Relaxed structures from a DFT study of interstitial H in amorphous In-Ga-Zn oxide (In:Ga:Zn = 2:3:1)

They can include metastable forms and reference structures, such as a clean host or a free molecule. Learned potentials proposed many of the starting structures, and made any amorphous part.

A periodic cell (Ga36HIn24O102Zn12, charge +1), relaxed in r2SCAN:
175
Lattice="12.9451 0 0 0 12.9451 0 0 0 12.9451" pbc="T T T"
Ga 3.464 9.191 0
In 0.016 3.393 0.19
In 2.872 5.689 0.253
O 10.288 9.241 0.271
O 0.27 1.252 0.408
Ga 12.736 6.721 0.377
O 5.673 0.075 0.501
In 7.756 0.244 0.647
O 7.091 3.415 0.617
O 0.703 11.525 0.557
O 9.327 1.745 0.98
Zn 5.285 3.339 0.985
O 6.438 6.4 0.975
O 1.657 4.136 1.143
O 1.404 6.886 1.39
O 12.921 9.201 1.397
In 1.891 0.61 1.538
O 6.861 9.284 1.469
O 3.941 2.156 1.667
O 4.182 4.825 1.68
In 8.054 7.577 1.716
In 11.197 1.149 1.757
O 11.593 6.98 1.839
O 8.868 5.282 1.907
Ga 11.012 8.855 1.93
O 3.112 9.391 1.855
O 11.837 3.149 2.041
O 8.425 11.767 2.014
Ga 8.096 2.755 2.065
Ga 12.839 11.143 2.236
Ga 2.864 3.526 2.442
In 10.861 5.075 2.449
Ga 1.458 8.633 2.445
In 5.167 0.565 2.519
O 7.093 1.289 2.48
O 11.117 10.643 2.549
Ga 7.144 10.612 2.691
O 12.802 0.008 2.778
Zn 5.492 5.904 2.754
O 3.161 12.523 2.836
O 9.524 8.358 2.923
Ga 3.748 10.722 3.01
O 5.491 11.364 3.081
O 1.812 2.062 3.219
Zn 0.963 5.869 3.157
O 1.096 10.331 3.368
O 6.441 4.21 3.499
O 8.988 3.35 3.599
O 10.454 0.772 3.736
Zn 0.125 3.055 3.665
Ga 8.173 5.1 3.742
O 7.273 6.757 3.713
In 9.72 11.72 3.697
O 2.316 4.659 3.857
O 12.38 4.897 3.937
O 1.131 7.634 3.971
O 8.214 10.378 4.217
O 4.877 1.61 4.44
O 4.577 6.548 4.396
O 9.832 5.899 4.494
Ga 12.351 0.169 4.634
Ga 9.67 7.773 4.637
In 2.792 0.876 4.779
Ga 5.634 3.295 4.84
O 3.318 10.21 4.765
In 9.283 1.911 5.133
Ga 1.556 10.756 5.092
O 12.596 1.908 5.183
Ga 3.341 5.451 5.152
O 11.237 8.654 5.162
O 11.247 11.766 5.252
O 1.14 12.518 5.309
O 7.963 0.313 5.41
Ga 0.074 8.08 5.372
O 5.923 9.189 5.43
In 6.18 7.138 5.588
In 11.34 5.003 5.839
O 4.353 4.09 5.894
Ga 7.573 9.954 5.858
O 8.42 8.094 6.021
Ga 4.713 10.597 5.959
O 4.048 12.514 6.001
In 5.944 0.669 6.173
O 6.83 2.754 6.174
O 10.112 3.391 6.302
O 0.656 9.644 6.274
O 6.412 11.424 6.42
O 12.661 6.688 6.501
O 2.368 1.949 6.632
O 2.491 6.233 6.604
In 11.408 10.277 6.611
Ga 0.552 2.341 6.744
O 7.391 5.524 6.654
O 0.135 4.122 6.813
O 9.022 10.696 7.022
Ga 8.455 12.536 7.066
O 9.852 0.778 7.283
Ga 8.593 6.728 7.372
O 10.284 6.067 7.497
Zn 3.679 3.307 7.623
Ga 6.803 3.992 7.581
Ga 1.088 5.48 7.616
Zn 3.165 0.357 7.689
O 5.511 7.326 7.693
O 4.329 10.225 7.768
O 4.856 1.471 7.867
Zn 3.7 6.925 7.893
Ga 11.678 7.082 8.144
O 12.86 1.435 8.193
O 11.088 8.857 8.189
In 10.017 2.774 8.255
Zn 5.806 11.353 8.363
O 7.182 12.924 8.391
O 11.884 11.393 8.465
O 5.25 4.336 8.567
In 2.449 9.904 8.595
O 2.188 11.934 8.56
O 2.316 4.464 8.705
O 8.044 3.282 8.816
Zn 0.466 12.602 8.752
O 8.224 7.672 8.898
Zn 10.568 12.778 8.865
O 0.231 6.449 9.003
In 9.022 9.644 8.954
O 3.064 8.011 9.331
O 11.351 4.012 9.41
In 6.205 8.25 9.364
O 7.001 10.215 9.374
O 0.64 9.316 9.463
Ga 5.012 1.376 9.708
Ga 11.906 9.954 9.721
O 3.209 1.682 9.814
O 10.467 1.421 9.888
In 12.423 2.306 10.049
O 9.479 11.565 9.953
H 9.604 6.477 10.084
Ga 5.276 4.403 10.409
In 7.541 12.299 10.372
Ga 2.18 4.411 10.518
O 10.466 6.424 10.536
In 1.302 7.606 10.485
O 5.344 12.654 10.501
Ga 7.826 2.77 10.61
O 10.297 9.236 10.605
O 0.485 0.388 10.712
O 5.963 2.67 10.68
Ga 10.797 4.577 11.126
Ga 2.109 1.266 11.16
O 1.215 2.97 11.216
O 6.361 5.619 11.245
O 8.117 1.127 11.442
O 8.973 4.023 11.387
O 3.777 4.465 11.449
O 6.279 8.447 11.406
O 12.206 10.85 11.434
O 1.506 5.836 11.552
Zn 10.021 1.498 11.899
O 11.41 2.849 11.874
Ga 10.363 7.852 11.889
O 12.405 7.957 11.962
O 1.911 9.149 11.989
In 9.986 10.945 12.062
Ga 4.534 12.366 12.203
Ga 5.716 6.997 12.332
O 7.882 11.378 12.25
Ga 12.708 12.614 12.283
O 2.904 0.29 12.495
O 4.607 10.54 12.491
Ga 0.278 9.733 12.566
Zn 6.553 9.969 12.609
O 11.832 5.207 12.717
O 8.897 7.051 12.721
O 3.986 7.422 12.739
In 7.963 5.171 12.815
O 10.896 12.795 12.79

A periodic cell (Ga36HIn24O102Zn12, charge +1), relaxed in HSE06:
175
Lattice="12.9451 0 0 0 12.9451 0 0 0 12.9451" pbc="T T T"
In 0.012 3.383 0.195
In 2.862 5.688 0.24
O 10.298 9.252 0.25
O 0.286 1.25 0.419
Ga 12.737 6.717 0.362
O 5.672 0.046 0.517
O 0.693 11.516 0.544
O 7.101 3.438 0.641
In 7.748 0.232 0.65
O 9.324 1.719 0.986
Zn 5.294 3.357 1.01
O 6.444 6.405 0.99
O 1.657 4.131 1.131
O 1.4 6.88 1.371
O 12.92 9.194 1.379
In 1.908 0.631 1.536
O 6.87 9.297 1.475
O 3.948 2.166 1.683
O 4.172 4.84 1.671
In 8.039 7.587 1.727
In 11.188 1.149 1.765
O 11.591 6.974 1.819
O 3.114 9.392 1.839
O 8.886 5.252 1.912
Ga 11.009 8.844 1.908
O 11.824 3.143 2.037
O 8.422 11.774 2.022
Ga 8.105 2.739 2.061
Ga 12.841 11.142 2.218
Ga 2.863 3.539 2.435
In 10.869 5.084 2.444
Ga 1.459 8.635 2.415
In 5.164 0.568 2.522
O 7.077 1.29 2.453
O 11.13 10.62 2.549
Ga 7.137 10.627 2.692
O 12.775 0.002 2.769
Zn 5.484 5.905 2.771
O 3.16 12.532 2.822
O 9.527 8.344 2.91
Ga 3.738 10.728 2.996
O 5.48 11.366 3.071
O 1.816 2.067 3.216
Zn 0.968 5.873 3.157
O 1.117 10.341 3.331
O 6.423 4.223 3.526
O 8.952 3.326 3.615
O 10.435 0.757 3.734
Zn 0.114 3.044 3.66
Ga 8.171 5.088 3.729
O 7.29 6.754 3.721
In 9.739 11.697 3.674
O 2.335 4.681 3.848
O 12.375 4.891 3.924
O 1.11 7.65 3.94
O 8.212 10.397 4.214
O 4.876 1.611 4.442
O 4.598 6.544 4.433
O 9.832 5.885 4.491
Ga 12.355 0.158 4.627
Ga 9.655 7.758 4.625
In 2.789 0.882 4.772
O 3.32 10.221 4.752
Ga 5.62 3.3 4.858
In 9.294 1.899 5.134
Ga 1.553 10.75 5.062
O 12.599 1.893 5.181
Ga 3.345 5.453 5.166
O 11.207 8.649 5.163
O 11.242 11.764 5.243
Ga 0.046 8.088 5.331
O 1.146 12.511 5.279
O 7.935 0.357 5.445
O 5.926 9.193 5.452
In 6.198 7.149 5.601
In 11.341 4.992 5.831
O 4.32 4.072 5.898
Ga 7.571 9.968 5.852
O 8.414 8.089 6.012
Ga 4.706 10.606 5.955
O 4.041 12.523 5.983
In 5.924 0.682 6.179
O 6.79 2.768 6.205
O 0.613 9.655 6.213
O 10.136 3.366 6.307
O 6.402 11.438 6.408
O 12.666 6.687 6.454
O 2.356 1.929 6.623
O 2.505 6.24 6.618
In 11.421 10.283 6.596
Ga 0.547 2.339 6.743
O 7.387 5.537 6.688
O 0.143 4.125 6.795
O 9 10.701 7.026
Ga 8.434 12.542 7.072
O 9.836 0.771 7.297
Ga 8.613 6.73 7.364
O 10.305 6.081 7.472
Zn 3.677 3.297 7.64
Ga 6.804 3.998 7.605
Ga 1.101 5.473 7.61
Zn 3.162 0.335 7.663
O 5.525 7.356 7.715
O 4.304 10.259 7.758
O 4.843 1.439 7.888
Zn 3.701 6.998 7.885
Ga 11.704 7.11 8.075
O 12.871 1.45 8.206
O 11.1 8.872 8.167
In 10.014 2.762 8.259
Zn 5.833 11.315 8.351
O 7.178 12.895 8.413
O 11.886 11.396 8.459
O 5.257 4.327 8.588
O 2.195 11.956 8.615
O 2.296 4.444 8.705
In 2.487 9.947 8.693
O 8.056 3.281 8.826
Zn 0.461 12.611 8.772
O 8.268 7.671 8.895
In 9.033 9.653 8.946
Zn 10.559 12.772 8.867
O 0.234 6.472 8.961
O 3.052 8.039 9.346
O 11.332 3.996 9.421
In 6.27 8.21 9.389
O 7.014 10.185 9.378
O 0.645 9.326 9.459
Ga 5.009 1.37 9.727
Ga 11.91 9.957 9.711
O 10.478 1.417 9.887
O 3.229 1.731 9.865
O 9.473 11.559 9.958
In 12.418 2.309 10.055
H 9.617 6.468 10.086
Ga 5.277 4.391 10.427
In 7.54 12.298 10.384
Ga 2.182 4.401 10.516
In 1.287 7.605 10.467
O 5.351 12.66 10.527
Ga 7.831 2.769 10.619
O 10.449 6.406 10.579
O 10.306 9.231 10.587
O 0.487 0.399 10.727
O 5.975 2.667 10.681
Ga 10.791 4.564 11.138
Ga 2.108 1.277 11.173
O 1.202 2.974 11.217
O 6.357 5.607 11.269
O 8.121 1.122 11.442
O 8.968 4.017 11.409
O 3.772 4.473 11.448
O 6.284 8.424 11.415
O 12.205 10.85 11.423
O 1.52 5.846 11.526
Zn 10.026 1.485 11.9
O 11.412 2.841 11.88
Ga 10.354 7.855 11.885
O 12.403 7.952 11.954
O 1.908 9.149 11.977
In 9.995 10.948 12.044
O 7.894 11.376 12.248
Ga 4.531 12.361 12.213
Ga 5.713 6.985 12.349
Ga 12.711 12.617 12.29
O 2.907 0.296 12.503
O 4.599 10.531 12.469
Ga 0.273 9.728 12.55
Zn 6.552 9.965 12.607
O 11.854 5.192 12.712
O 3.987 7.416 12.748
In 7.973 5.179 12.829
O 8.9 7.057 12.753
O 10.904 12.787 12.792
Ga 3.46 9.184 12.931

A periodic cell (Ga36HIn24O102Zn12, charge -1), relaxed in r2SCAN:
175
Lattice="12.9451 0 0 0 12.9451 0 0 0 12.9451" pbc="T T T"
Ga 3.479 9.198 0.012
In 12.939 3.481 0.249
In 2.892 5.71 0.224
O 10.25 9.239 0.277
O 0.247 1.283 0.404
O 5.686 0.087 0.527
Ga 12.731 6.714 0.474
O 0.75 11.589 0.593
In 7.768 0.242 0.663
O 7.17 3.442 0.666
O 1.911 3.882 0.843
O 6.467 6.454 0.935
O 9.356 1.723 0.997
Zn 5.426 3.519 1.27
O 1.504 7.051 1.254
O 6.875 9.313 1.431
O 12.936 9.278 1.422
In 1.828 0.585 1.563
O 4.173 4.949 1.723
In 8.091 7.607 1.69
In 11.225 1.107 1.771
O 4.114 2.263 1.848
H 0.055 5.195 1.811
O 8.921 5.357 1.935
O 11.522 7.106 1.868
Ga 10.972 8.914 1.938
O 3.149 9.416 1.876
O 8.458 11.762 2.02
Ga 8.157 2.73 2.086
O 11.822 3.09 2.077
Ga 12.879 11.117 2.259
Ga 2.856 3.541 2.408
Ga 1.485 8.608 2.428
O 7.138 1.276 2.512
In 10.935 5.112 2.474
In 5.193 0.58 2.55
O 11.126 10.688 2.558
Ga 7.152 10.624 2.677
Zn 5.481 6.035 2.753
O 12.82 12.93 2.822
O 3.168 12.546 2.859
O 9.462 8.464 2.962
Ga 3.751 10.739 3.049
O 5.5 11.374 3.089
O 1.804 2.063 3.213
Zn 0.79 5.819 3.173
O 1.144 10.313 3.402
O 6.4 4.221 3.457
O 8.969 3.377 3.622
Zn 0.088 3.027 3.717
Ga 8.163 5.145 3.723
O 7.199 6.772 3.709
In 9.727 11.707 3.74
O 10.463 0.75 3.77
O 2.244 4.674 3.795
O 1.066 7.588 3.927
O 12.245 4.778 4.119
O 8.16 10.454 4.254
O 4.504 6.62 4.372
O 4.886 1.596 4.503
O 9.777 5.941 4.529
Ga 9.68 7.8 4.644
Ga 12.36 0.12 4.686
In 2.796 0.87 4.796
Ga 5.601 3.324 4.82
O 3.352 10.228 4.822
In 9.302 1.926 5.137
Ga 3.253 5.509 5.087
Ga 1.569 10.722 5.138
O 12.595 1.857 5.235
O 11.26 8.663 5.163
O 11.269 11.704 5.302
O 1.163 12.492 5.33
O 7.959 0.358 5.448
Ga 0.082 8.013 5.411
O 5.922 9.203 5.523
In 6.077 7.138 5.63
O 4.295 4.144 5.828
Ga 7.586 9.956 5.901
In 11.261 5.048 5.958
O 8.428 8.142 5.998
Ga 4.732 10.614 6.047
O 4.054 12.513 6.079
In 5.95 0.707 6.211
O 6.791 2.814 6.17
O 10.036 3.41 6.345
O 0.706 9.582 6.321
O 2.425 6.271 6.54
O 12.638 6.61 6.456
O 6.424 11.455 6.485
O 2.364 1.968 6.648
O 7.352 5.58 6.655
In 11.393 10.186 6.68
Ga 0.534 2.332 6.789
O 0.08 4.079 6.959
O 9.018 10.718 7.061
Ga 8.457 12.555 7.091
O 9.873 0.781 7.299
Ga 8.527 6.812 7.392
Ga 0.959 5.604 7.534
Zn 3.674 3.353 7.561
Ga 6.805 4.04 7.576
O 10.185 6.095 7.57
Zn 3.135 0.392 7.746
O 5.33 7.255 7.677
O 4.848 1.528 7.875
O 4.416 10.176 7.895
Zn 3.622 6.528 8.07
O 12.884 1.386 8.234
In 9.974 2.775 8.285
O 11.028 8.799 8.304
O 7.197 0.085 8.409
Zn 5.777 11.508 8.425
O 2.174 11.846 8.449
O 5.237 4.37 8.547
In 2.416 9.806 8.516
O 11.884 11.371 8.484
O 2.425 4.713 8.664
O 8.009 3.305 8.83
Ga 11.339 6.902 8.769
O 7.971 7.87 8.759
Zn 0.494 12.554 8.816
Zn 10.601 12.786 8.874
O 0.181 6.473 9.025
In 8.962 9.677 9.021
In 5.939 8.483 9.198
O 3.032 7.946 9.311
O 11.314 4.038 9.384
O 6.955 10.359 9.44
O 0.636 9.347 9.514
Ga 4.996 1.421 9.715
Ga 11.878 9.937 9.744
O 3.17 1.583 9.776
O 10.464 1.43 9.906
In 12.41 2.34 10.043
O 9.483 11.606 9.972
Ga 5.289 4.444 10.395
In 7.56 12.36 10.392
Ga 2.161 4.492 10.473
O 10.601 6.507 10.469
In 1.277 7.621 10.515
O 5.345 12.705 10.514
Ga 7.812 2.814 10.633
O 0.506 0.387 10.735
O 5.946 2.703 10.679
O 10.261 9.283 10.659
O 1.216 3.015 11.1
Ga 10.796 4.695 11.088
Ga 2.093 1.328 11.194
O 6.403 5.587 11.272
O 6.212 8.493 11.286
O 9.002 4.024 11.4
O 3.769 4.555 11.368
O 8.122 1.177 11.469
O 12.214 10.857 11.472
O 1.472 5.846 11.56
Ga 10.385 7.818 11.847
Zn 10.042 1.574 11.926
O 11.449 2.904 11.863
O 12.437 7.982 12.023
O 1.946 9.217 11.973
In 9.983 10.955 12.098
Ga 4.532 12.408 12.227
Ga 5.76 7.032 12.26
O 7.876 11.405 12.26
Ga 12.712 12.622 12.297
O 2.933 0.394 12.54
Zn 6.539 9.97 12.546
O 4.599 10.579 12.494
Ga 0.297 9.719 12.574
O 11.746 5.262 12.716
O 8.909 7.061 12.691
O 4.028 7.445 12.705
In 8.005 5.191 12.823
O 10.896 12.808 12.794

A periodic cell (Ga36HIn24O102Zn12, charge -1), relaxed in HSE06:
175
Lattice="12.9451 0 0 0 12.9451 0 0 0 12.9451" pbc="T T T"
Ga 3.473 9.194 0.001
In 12.931 3.472 0.25
In 2.881 5.711 0.213
O 10.252 9.251 0.252
O 0.237 1.283 0.421
Ga 12.73 6.718 0.449
O 5.682 0.058 0.539
O 0.745 11.598 0.589
In 7.759 0.229 0.668
O 7.185 3.464 0.687
O 1.889 3.906 0.855
O 9.35 1.693 1
O 6.484 6.442 0.955
O 1.493 7.051 1.226
Zn 5.441 3.545 1.305
O 12.93 9.28 1.392
O 6.883 9.312 1.452
In 1.808 0.573 1.565
O 4.165 4.97 1.715
In 8.084 7.604 1.696
In 11.216 1.107 1.775
H 0.029 5.195 1.817
O 11.516 7.107 1.831
O 4.124 2.284 1.859
O 8.948 5.336 1.941
Ga 10.961 8.905 1.911
O 3.144 9.415 1.859
O 8.444 11.766 2.032
Ga 8.164 2.712 2.081
O 11.806 3.085 2.067
Ga 12.869 11.11 2.237
Ga 2.854 3.55 2.398
Ga 1.474 8.608 2.397
In 5.179 0.589 2.542
O 7.115 1.278 2.483
In 10.954 5.126 2.463
O 11.128 10.663 2.559
Ga 7.139 10.632 2.688
Zn 5.475 6.032 2.782
O 3.162 12.553 2.838
O 12.791 12.919 2.815
O 9.464 8.442 2.95
Ga 3.735 10.745 3.029
O 5.484 11.377 3.077
O 1.802 2.061 3.201
Zn 0.795 5.81 3.187
O 1.154 10.321 3.357
O 6.384 4.23 3.477
O 8.933 3.351 3.634
Zn 0.068 3.009 3.708
Ga 8.17 5.131 3.711
O 7.216 6.764 3.713
In 9.737 11.688 3.721
O 10.442 0.736 3.766
O 2.266 4.687 3.794
O 1.033 7.601 3.894
O 12.232 4.765 4.109
O 8.164 10.459 4.252
O 4.535 6.609 4.427
O 4.883 1.597 4.495
O 9.766 5.929 4.541
Ga 9.648 7.785 4.64
Ga 12.36 0.104 4.682
In 2.785 0.877 4.782
Ga 5.589 3.322 4.833
O 3.339 10.233 4.797
In 9.309 1.917 5.138
Ga 3.27 5.495 5.105
Ga 1.554 10.709 5.099
O 12.598 1.837 5.231
O 11.215 8.641 5.178
O 11.255 11.7 5.295
O 1.163 12.478 5.304
Ga 0.042 8.006 5.378
O 7.935 0.396 5.476
O 5.913 9.216 5.523
In 6.119 7.162 5.639
O 4.271 4.115 5.838
Ga 7.569 9.977 5.893
In 11.271 5.038 5.951
O 8.393 8.13 5.999
Ga 4.707 10.629 6.025
O 4.034 12.527 6.039
In 5.925 0.714 6.204
O 6.758 2.82 6.193
O 0.633 9.594 6.241
O 10.063 3.387 6.345
O 12.668 6.584 6.412
O 6.403 11.474 6.457
O 2.35 1.949 6.636
O 2.445 6.266 6.557
O 7.343 5.589 6.693
In 11.426 10.183 6.661
Ga 0.528 2.327 6.787
O 0.083 4.075 6.937
O 8.986 10.723 7.058
Ga 8.437 12.562 7.093
O 9.856 0.774 7.309
Ga 8.552 6.799 7.385
Ga 0.966 5.589 7.534
O 10.214 6.102 7.55
Zn 3.651 3.365 7.593
Ga 6.801 4.035 7.595
Zn 3.141 0.377 7.712
O 5.389 7.314 7.719
O 4.841 1.482 7.893
O 4.367 10.243 7.852
Zn 3.624 6.703 8.015
O 12.883 1.406 8.245
In 9.982 2.765 8.283
O 11.044 8.816 8.293
O 7.193 0.039 8.431
Zn 5.81 11.447 8.402
O 11.888 11.377 8.476
O 5.244 4.357 8.568
O 2.193 11.903 8.557
O 2.375 4.668 8.664
In 2.488 9.89 8.679
O 8.026 3.296 8.828
Ga 11.335 6.913 8.769
O 8.082 7.839 8.795
Zn 0.482 12.577 8.836
Zn 10.591 12.783 8.873
O 0.175 6.495 8.997
In 8.999 9.694 8.997
O 3.032 7.986 9.348
In 6.095 8.386 9.288
O 11.307 4.026 9.39
O 6.978 10.308 9.435
O 0.651 9.359 9.506
Ga 4.999 1.411 9.731
Ga 11.894 9.947 9.732
O 3.199 1.67 9.833
O 10.478 1.432 9.901
O 9.475 11.605 9.974
In 12.409 2.347 10.055
Ga 5.286 4.429 10.412
In 7.554 12.353 10.402
Ga 2.164 4.477 10.47
O 10.606 6.508 10.465
In 1.261 7.615 10.492
O 5.35 12.707 10.541
Ga 7.826 2.812 10.631
O 10.279 9.29 10.642
O 5.967 2.7 10.674
O 0.508 0.408 10.753
O 1.2 3.021 11.121
Ga 10.796 4.692 11.085
Ga 2.099 1.345 11.208
O 6.391 5.588 11.286
O 6.256 8.465 11.345
O 8.997 4.039 11.398
O 3.766 4.553 11.372
O 8.129 1.173 11.462
O 1.494 5.858 11.533
O 12.224 10.864 11.461
Ga 10.379 7.825 11.832
Zn 10.047 1.555 11.922
O 11.439 2.902 11.868
O 12.438 7.985 12.002
O 1.948 9.226 11.953
In 9.991 10.958 12.074
Ga 4.524 12.405 12.236
Ga 5.753 7.011 12.299
O 7.887 11.407 12.26
Ga 12.712 12.628 12.3
Ga 0.296 9.715 12.55
O 4.595 10.57 12.476
O 2.927 0.393 12.55
Zn 6.54 9.979 12.577
O 11.782 5.255 12.687
O 8.928 7.054 12.712
O 4.029 7.443 12.718
In 8.018 5.193 12.83
O 10.9 12.795 12.792

A periodic cell (Ga36HIn24O102Zn12, charge +1), relaxed in r2SCAN:
175
Lattice="12.9451 0 0 0 12.9451 0 0 0 12.9451" pbc="T T T"
Ga 3.502 9.218 0.075
In 12.918 3.468 0.199
O 0.247 1.301 0.338
In 2.838 5.694 0.252
O 10.326 9.192 0.303
O 11.911 5.311 0.385
O 5.701 0.147 0.464
In 7.788 0.242 0.638
O 7.115 3.448 0.59
O 0.719 11.584 0.571
Ga 12.739 6.917 0.675
O 9.352 1.778 0.936
O 6.457 6.466 0.897
Zn 5.313 3.411 1.001
O 1.752 4.04 1.016
O 0.066 9.241 1.438
O 6.904 9.297 1.434
In 1.852 0.625 1.524
O 1.479 6.909 1.523
O 4.011 2.202 1.697
O 4.19 4.879 1.665
In 8.103 7.586 1.685
In 11.203 1.114 1.761
O 8.896 5.381 1.894
O 3.149 9.41 1.921
Ga 8.099 2.776 2.025
Ga 10.976 8.932 2.014
O 8.483 11.763 1.993
O 11.854 3.073 2.065
O 11.646 7.181 2.176
In 10.927 5.105 2.348
Ga 12.895 11.143 2.261
Ga 2.871 3.536 2.414
In 5.195 0.592 2.493
O 7.15 1.287 2.484
O 11.145 10.71 2.535
Ga 1.51 8.651 2.562
Zn 5.516 5.953 2.704
Ga 7.179 10.622 2.664
O 12.835 0.014 2.785
O 3.172 12.544 2.821
O 9.442 8.485 2.985
Ga 3.793 10.761 3.045
O 5.53 11.399 3.045
O 1.823 2.063 3.194
Zn 0.914 5.92 3.297
O 6.454 4.211 3.441
O 9.004 3.393 3.527
O 1.097 10.335 3.453
O 10.457 0.749 3.735
Zn 0.112 3.042 3.668
Ga 8.191 5.147 3.705
O 7.226 6.767 3.676
In 9.735 11.717 3.725
O 2.289 4.65 3.825
O 12.342 4.879 3.952
O 1.175 7.664 4.102
O 4.542 6.583 4.32
O 8.171 10.482 4.252
O 4.889 1.607 4.43
O 9.809 5.93 4.523
Ga 9.717 7.79 4.648
Ga 12.379 0.13 4.651
In 2.809 0.869 4.743
Ga 5.633 3.311 4.781
O 3.36 10.226 4.794
In 9.235 1.938 5.021
Ga 3.333 5.475 5.086
O 12.608 1.871 5.173
O 11.293 8.662 5.228
Ga 1.597 10.748 5.163
O 11.298 11.706 5.26
O 1.174 12.515 5.329
O 7.978 0.341 5.448
Ga 0.114 8.05 5.533
O 5.937 9.207 5.459
In 6.109 7.145 5.559
O 4.355 4.117 5.838
In 11.293 5.032 5.868
Ga 7.596 9.944 5.883
O 8.433 8.128 5.985
Ga 4.748 10.593 6.015
O 4.08 12.502 5.997
O 6.812 2.77 6.129
In 5.951 0.683 6.158
O 10.102 3.348 6.234
O 0.821 9.604 6.425
O 2.477 6.243 6.53
O 6.447 11.437 6.494
O 2.378 1.945 6.613
O 7.343 5.544 6.604
O 12.649 6.641 6.61
Ga 0.551 2.301 6.726
In 11.305 10.243 6.686
O 0.115 4.072 6.801
O 9.039 10.687 7.068
Ga 8.439 12.526 7.099
O 9.908 0.664 7.344
Ga 8.491 6.78 7.358
Zn 3.691 3.281 7.542
Ga 6.792 4.01 7.53
Ga 1.04 5.503 7.454
O 10.157 6.051 7.507
O 5.393 7.266 7.635
Zn 3.135 0.317 7.653
O 4.829 1.463 7.846
O 4.366 10.178 7.833
Zn 3.694 6.54 8.024
O 12.871 1.409 8.188
In 9.977 2.641 8.152
O 11.035 8.78 8.286
In 2.332 9.767 8.344
O 7.2 0.052 8.43
Zn 5.747 11.471 8.42
O 2.145 11.833 8.414
O 5.229 4.354 8.527
O 11.884 11.333 8.501
Ga 11.284 6.939 8.634
O 8.025 3.226 8.734
O 2.377 4.643 8.651
O 8.015 7.802 8.785
Zn 0.474 12.57 8.751
In 8.965 9.634 9.041
Zn 10.583 12.732 8.965
O 0.138 6.343 9.078
O 11.307 3.98 9.175
O 3.043 7.935 9.242
In 5.971 8.434 9.208
O 6.954 10.314 9.414
O 0.631 9.226 9.496
Ga 4.962 1.372 9.687
O 3.16 1.68 9.784
H 12.897 5.676 9.756
Ga 11.906 9.899 9.757
O 10.494 1.428 9.938
In 12.415 2.336 10.01
O 9.481 11.532 10.015
Ga 5.291 4.41 10.379
In 7.541 12.3 10.395
Ga 7.776 2.712 10.519
Ga 2.233 4.405 10.471
O 10.737 6.419 10.452
O 5.309 12.656 10.483
O 5.928 2.661 10.632
In 1.461 7.692 10.622
O 0.476 0.391 10.69
O 10.303 9.208 10.661
Ga 10.557 4.593 10.766
O 1.188 3.005 11.134
Ga 2.079 1.294 11.164
O 6.353 5.613 11.233
O 8.86 4.031 11.265
O 6.155 8.488 11.297
O 8.129 1.137 11.427
O 3.795 4.474 11.419
O 1.494 5.816 11.479
O 12.217 10.841 11.46
O 11.375 3.161 11.76
Zn 10.04 1.623 11.919
Ga 10.455 7.771 11.856
O 1.964 9.241 12.034
O 12.488 7.953 12.076
In 9.989 10.912 12.126
Ga 4.532 12.397 12.214
Ga 5.686 7.024 12.253
O 7.881 11.371 12.267
Ga 12.695 12.627 12.267
O 2.907 0.344 12.5
Ga 0.309 9.769 12.609
Zn 6.546 9.946 12.563
O 4.621 10.585 12.568
O 8.978 7.013 12.667
O 3.945 7.433 12.704
In 7.952 5.201 12.768
O 10.887 12.828 12.769
